Relaxed structures from a DFT study of the aqueous equilibrium [Si(OH)4] ⇌ [SiO(OH)3]⁻ + H⁺

They can include metastable forms and fragments. Learned potentials proposed many of the starting structures.

A dissolved species (4 H, 4 O and 1 Si atoms, singlet), relaxed in B3LYP-D4 in a continuum of water:
9
pbc="F F F"
Si -0.002 0.001 0
O -0.487 -0.402 1.509
O 1.607 0.268 -0.119
O -0.608 1.426 -0.526
O -0.519 -1.288 -0.863
H -0.286 0.205 2.237
H 2.214 -0.43 0.169
H -1.57 1.524 -0.589
H -0.35 -1.303 -1.817

A dissolved species (4 H, 4 O and 1 Si atoms, singlet), relaxed in B3LYP-D4 in a continuum of water:
9
pbc="F F F"
Si -0.001 0.001 0.003
O -1.385 0.265 -0.823
O 1.26 -0.482 -0.917
O 0.421 1.423 0.688
O -0.298 -1.203 1.068
H -1.843 -0.483 -1.236
H 1.646 0.135 -1.557
H -0.24 1.918 1.195
H 0.439 -1.572 1.579

A dissolved species (4 H, 4 O and 1 Si atoms, singlet), relaxed in B3LYP-D4 in a continuum of water:
9
pbc="F F F"
Si 0.061 0.027 0.203
O -0.157 -1.426 -0.521
O 1.569 0.019 0.827
O -0.246 1.247 -0.847
O -0.875 0.291 1.513
H -0.925 -1.555 -1.099
H 2.299 -0.33 0.295
H 0.074 1.175 -1.759
H -1.8 0.552 1.389

A dissolved species with 12 outer waters (28 H, 16 O and 1 Si atoms, singlet), relaxed in B3LYP-D4 in a continuum of water:
45
pbc="F F F"
Si 0.045 -0.052 -1.128
O -0.695 -0.357 0.305
O 1.612 0.36 -0.88
O -0.663 1.178 -1.94
O -0.129 -1.428 -1.984
H -0.483 0.25 1.082
H 2.184 -0.329 -0.439
H -0.668 2.082 -1.519
H 0.044 -1.418 -2.972
O -0.362 -2.889 1.462
H 0.197 -3.308 0.774
H -0.569 -2.01 1.074
O -0.219 -0.049 4.617
H 0.287 -0.852 4.328
H 0.314 0.346 5.324
O 0.237 -1.335 -4.606
H -0.063 -0.405 -4.775
H 1.172 -1.353 -4.864
O 1.61 2.697 0.752
H 1.064 2.264 1.448
H 1.811 1.955 0.144
O -2.426 2.787 1.424
H -1.887 3.139 0.682
H -2.872 1.993 1.05
O 1.091 -2.258 3.674
H 1.98 -2.014 3.377
H 0.602 -2.508 2.846
O -0.653 1.245 -4.699
H -0.718 1.298 -3.716
H -1.565 1.329 -5.018
O -0.248 1.323 2.272
H -0.27 0.902 3.168
H -1.059 1.878 2.171
O 3.024 -1.634 0.239
H 2.495 -2.408 -0.068
H 2.935 -1.636 1.204
O -0.604 3.508 -0.611
H -0.527 4.344 -1.095
H 0.256 3.382 -0.128
O 1.256 -3.509 -0.754
H 0.749 -2.895 -1.334
H 1.453 -4.292 -1.29
O -3.417 0.341 0.473
H -3.808 0.36 -0.414
H -2.513 -0.02 0.344

A dissolved species with 12 outer waters (28 H, 16 O and 1 Si atoms, singlet), relaxed in B3LYP-D4 in a continuum of water:
45
pbc="F F F"
Si 0.022 -0.878 -0.879
O -0.443 -1.265 0.638
O 1.489 -1.489 -1.261
O 0.111 0.747 -1.084
O -1.115 -1.541 -1.85
H -0.109 -0.693 1.398
H 2.226 -1.395 -0.587
H -0.724 1.287 -0.955
H -0.931 -1.593 -2.832
O -2.115 1.671 2.044
H -2.587 0.812 1.903
H -2.647 2.166 2.685
O 2.221 2.421 -0.719
H 2.905 2.232 -1.378
H 1.477 1.805 -0.933
O -3.55 -0.24 -1.391
H -2.783 -0.78 -1.69
H -4.286 -0.461 -1.981
O 2.699 1.19 1.672
H 2.602 1.723 0.844
H 3.35 1.663 2.241
O 3.379 -1.198 0.571
H 3.177 -0.347 1.043
H 3.296 -1.889 1.245
O -2.145 2.097 -0.711
H -2.781 1.404 -0.992
H -2.193 2.092 0.273
O -0.523 -1.731 -4.441
H 0.465 -1.771 -4.377
H -0.714 -0.913 -4.925
O -3.112 -0.786 1.304
H -2.198 -1.098 1.112
H -3.475 -0.606 0.408
O 2.15 -1.929 -3.89
H 2.017 -1.748 -2.929
H 2.7 -1.198 -4.211
O -4.592 -2.596 2.773
H -4.053 -1.979 2.222
H -4.417 -3.473 2.401
O 0.285 0.314 2.603
H 1.123 0.75 2.313
H -0.437 0.971 2.498
O 4.517 2.434 3.345
H 5.411 2.451 2.97
H 4.306 3.367 3.508

A dissolved species with 12 outer waters (28 H, 16 O and 1 Si atoms, singlet), relaxed in B3LYP-D4 in a continuum of water:
45
pbc="F F F"
Si -0.213 0.189 -1.266
O -0.167 -0.233 0.329
O 1.154 0.945 -1.705
O -1.434 1.24 -1.557
O -0.524 -1.177 -2.106
H 0.12 0.485 0.98
H 2.011 0.663 -1.264
H -2.356 0.931 -1.319
H 0.21 -1.813 -2.349
O 2.982 -2.601 -0.565
H 2.306 -2.667 0.162
H 3.684 -3.231 -0.342
O -2.616 -0.541 1.615
H -2.794 -1.447 1.91
H -1.741 -0.579 1.163
O 1.439 -2.819 -2.788
H 2.055 -2.83 -2.012
H 1.133 -3.733 -2.885
O 0.511 1.598 2.07
H -0.257 1.567 2.692
H 0.518 2.502 1.656
O -3.128 -2.055 -2.335
H -2.175 -1.802 -2.332
H -3.399 -2.009 -3.264
O 0.61 4.029 0.876
H 1.501 4.153 0.516
H 0.012 4.021 0.085
O 3.378 0.148 -0.518
H 3.333 -0.835 -0.557
H 3.301 0.358 0.445
O 1.017 -2.516 1.285
H 0.542 -1.72 0.944
H 0.382 -3.243 1.203
O -3.787 0.195 -0.844
H -3.7 -0.629 -1.379
H -3.543 -0.082 0.067
O 3.097 0.718 2.175
H 2.156 1.008 2.254
H 3.152 -0.102 2.688
O -1.14 3.934 -1.213
H -0.786 4.297 -2.039
H -1.255 2.968 -1.386
O -1.777 1.28 3.547
H -1.662 0.846 4.406
H -2.153 0.586 2.955

A dissolved species (3 H, 4 O and 1 Si atoms, charge -1, singlet), relaxed in B3LYP-D4 in a continuum of water:
8
pbc="F F F"
Si 0.076 -0.35 0.119
O 1.19 0.463 1.062
O -1.382 0.182 0.739
O 0.341 -1.896 0.129
O 0.088 0.354 -1.404
H 1.125 1.429 1.064
H 0.739 -0.013 -2.02
H -2.176 -0.169 0.311

A dissolved species (5 H, 5 O and 1 Si atoms, charge -1, singlet), relaxed in B3LYP-D4 in a continuum of water:
11
pbc="F F F"
Si 0.067 -0.098 -0.013
O 0.928 -0.894 -1.336
O 1.554 0.39 0.653
O -0.613 -1.615 0.348
O -0.755 0.679 1.365
O -0.784 0.929 -1.077
H 1.65 -0.352 -1.681
H 1.427 0.948 1.434
H -1.189 -1.562 1.122
H -1.687 0.868 1.188
H -0.599 0.709 -2.001

A dissolved species (3 H, 4 O and 1 Si atoms, charge -1, singlet), relaxed in B3LYP-D4 in a continuum of water:
8
pbc="F F F"
Si 0.02 -0.052 0.225
O -0.191 1.097 -0.982
O 0.034 0.585 1.66
O 1.367 -0.933 -0.222
O -1.126 -1.23 -0.07
H -0.282 2.003 -0.655
H 2.216 -0.486 -0.097
H -2.038 -0.985 0.142

A dissolved species with 12 outer waters (27 H, 16 O and 1 Si atoms, charge -1, singlet), relaxed in B3LYP-D4 in a continuum of water:
44
pbc="F F F"
Si -0.576 0.162 0.178
O -1.61 1.34 -0.361
O 0.605 0.742 1.077
O -0.034 -0.604 -1.191
O -1.454 -0.958 1.014
H -1.633 2.2 0.142
H 0.79 -0.218 -1.59
H -2.373 -1.164 0.686
O 0.643 4.607 -0.532
H 0.42 4.646 -1.475
H 1.246 3.826 -0.443
O -3.867 -1.614 0.025
H -3.59 -2.485 -0.345
H -3.908 -0.985 -0.731
O -0.063 2.415 3.013
H 0.234 1.753 2.318
H 0.737 2.903 3.258
O 2.513 -0.872 1.893
H 1.776 -0.246 1.606
H 3.124 -0.328 2.41
O 3.455 -1.739 -0.479
H 4.385 -2.003 -0.426
H 3.202 -1.428 0.433
O -0.634 -3.627 0.929
H -0.87 -2.682 1.07
H 0.084 -3.58 0.255
O -1.488 3.672 0.982
H -0.77 4.082 0.442
H -1.023 3.342 1.787
O 2.209 2.391 -0.172
H 1.612 1.771 0.362
H 2.99 2.548 0.378
O 2.389 0.315 -2.043
H 2.88 -0.385 -1.555
H 2.456 1.109 -1.464
O -2.847 -4.11 -0.649
H -2.529 -4.195 -1.561
H -2.027 -4.006 -0.103
O -3.771 0.486 -1.797
H -2.985 0.87 -1.332
H -3.46 0.288 -2.693
O 1.117 -3.129 -1.159
H 2.021 -2.826 -0.926
H 0.621 -2.282 -1.232

A dissolved species with 12 outer waters (27 H, 16 O and 1 Si atoms, charge -1, singlet), relaxed in B3LYP-D4 in a continuum of water:
44
pbc="F F F"
Si -0.548 0.356 -0.553
O -0.218 1.511 -1.692
O -0.401 0.888 0.945
O 0.502 -0.883 -0.892
O -2.059 -0.219 -0.891
H -0.667 2.384 -1.573
H 1.455 -0.677 -0.709
H -2.472 -0.788 -0.186
O 3.077 -0.25 -0.172
H 3.262 -1.116 0.265
H 2.825 0.359 0.566
O 2.065 1.455 1.724
H 2.158 1.142 2.636
H 1.114 1.253 1.47
O 0.467 -2.847 1.077
H 0.443 -2.227 0.31
H 0.089 -2.304 1.807
O -1.407 3.256 1.505
H -1.048 2.329 1.334
H -2.264 3.122 1.936
O 2.454 -0.126 -4.668
H 2.482 0.46 -3.873
H 2.954 0.354 -5.344
O -3.03 -1.787 1.1
H -2.73 -2.69 0.844
H -2.401 -1.53 1.811
O -0.867 -1.01 2.7
H -0.671 -0.22 2.103
H -0.771 -0.702 3.613
O 2.49 1.46 -2.409
H 1.538 1.562 -2.181
H 2.841 0.874 -1.709
O 3.244 -2.713 1.103
H 3.577 -2.635 2.01
H 2.267 -2.825 1.197
O -3.785 1.895 -1.651
H -3.161 2.64 -1.543
H -3.251 1.111 -1.4
O -1.842 -4.213 0.397
H -2.001 -4.943 1.015
H -0.963 -3.843 0.658
O -1.684 3.755 -1.134
H -1.613 3.728 -0.143
H -1.45 4.656 -1.404

A dissolved species with 12 outer waters (29 H, 17 O and 1 Si atoms, charge -1, singlet), relaxed in B3LYP-D4 in a continuum of water:
47
pbc="F F F"
Si 0.96 -0.696 0.008
O 1.974 -1.502 -1.2
O 2.354 -0.055 0.716
O 0.314 -2.221 0.36
O -0.013 0.084 1.299
O 0.134 0.228 -1.159
H 2.678 -0.933 -1.545
H 2.266 0.553 1.481
H -0.284 -2.282 1.135
H -0.973 -0.092 1.246
H 0.374 0.07 -2.101
O 4.176 0.81 -1.102
H 3.543 0.562 -0.383
H 3.779 1.589 -1.519
O -2.862 -0.491 1.266
H -3.362 0.205 1.716
H -2.884 -0.262 0.297
O 0.411 -0.136 -3.906
H 0.535 -1.116 -3.827
H 1.235 0.189 -4.297
O -1.487 -2.568 2.531
H -0.921 -2.057 3.15
H -2.084 -1.891 2.146
O -2.908 2.914 -1.488
H -1.952 3.011 -1.236
H -3.403 3.279 -0.739
O 0.072 2.658 1.896
H -0.657 2.857 2.503
H -0.013 1.681 1.677
O -2.618 0.133 -1.342
H -2.839 1.089 -1.422
H -1.631 0.128 -1.298
O -0.245 2.936 -0.876
H -0.079 1.969 -1.004
H -0.16 3.044 0.097
O -1.346 -3.313 -1.535
H -0.752 -2.952 -0.83
H -1.465 -4.246 -1.307
O 0.813 -2.764 -3.259
H -0.02 -3.064 -2.836
H 1.306 -2.359 -2.49
O 2.498 1.801 2.841
H 1.669 2.284 2.614
H 3.216 2.402 2.594
O 0.358 -0.853 3.803
H 0.285 -0.43 2.905
H 0.009 -0.194 4.421

A dissolved species with 12 outer waters (29 H, 17 O and 1 Si atoms, charge -1, singlet), relaxed in B3LYP-D4 in a continuum of water:
47
pbc="F F F"
Si -0.251 0.458 0.105
O 0.486 -0.366 -1.274
O 1.289 0.552 0.84
O -1.241 -0.921 0.245
O -0.955 1.166 1.573
O -0.782 1.757 -0.825
H 1.313 0.042 -1.571
H 1.333 1.088 1.655
H -1.845 -0.885 0.999
H -1.886 1.466 1.509
H -0.64 1.681 -1.798
O -2.389 3.831 -0.306
H -1.764 3.085 -0.526
H -2.858 4.02 -1.132
O -1.221 -0.893 -4.189
H -1.87 -0.985 -4.902
H -1.647 -1.306 -3.395
O 2.429 -1.935 1.186
H 2.062 -1.022 1.101
H 2.009 -2.417 0.431
O 1.074 -2.944 -0.987
H 1.636 -3.191 -1.736
H 0.818 -1.99 -1.156
O 3.38 0.973 -0.94
H 2.679 0.914 -0.254
H 3.948 0.197 -0.748
O 0.73 -2.721 3.223
H 0.203 -3.442 2.848
H 1.366 -2.477 2.506
O -0.983 -0.55 3.77
H -0.963 0.048 2.987
H -0.38 -1.292 3.542
O -0.517 1.675 -3.57
H -1.169 2.275 -3.963
H -0.808 0.766 -3.837
O -3.598 2.18 1.504
H -3.315 2.838 0.821
H -4.223 1.597 1.047
O 0.869 2.421 3.057
H 0.056 2.075 2.604
H 0.882 1.972 3.915
O -2.331 -2.037 -1.968
H -3.281 -1.856 -1.911
H -1.942 -1.629 -1.151
O 4.781 -1.38 -0.173
H 4.014 -1.635 0.396
H 5.505 -1.202 0.446
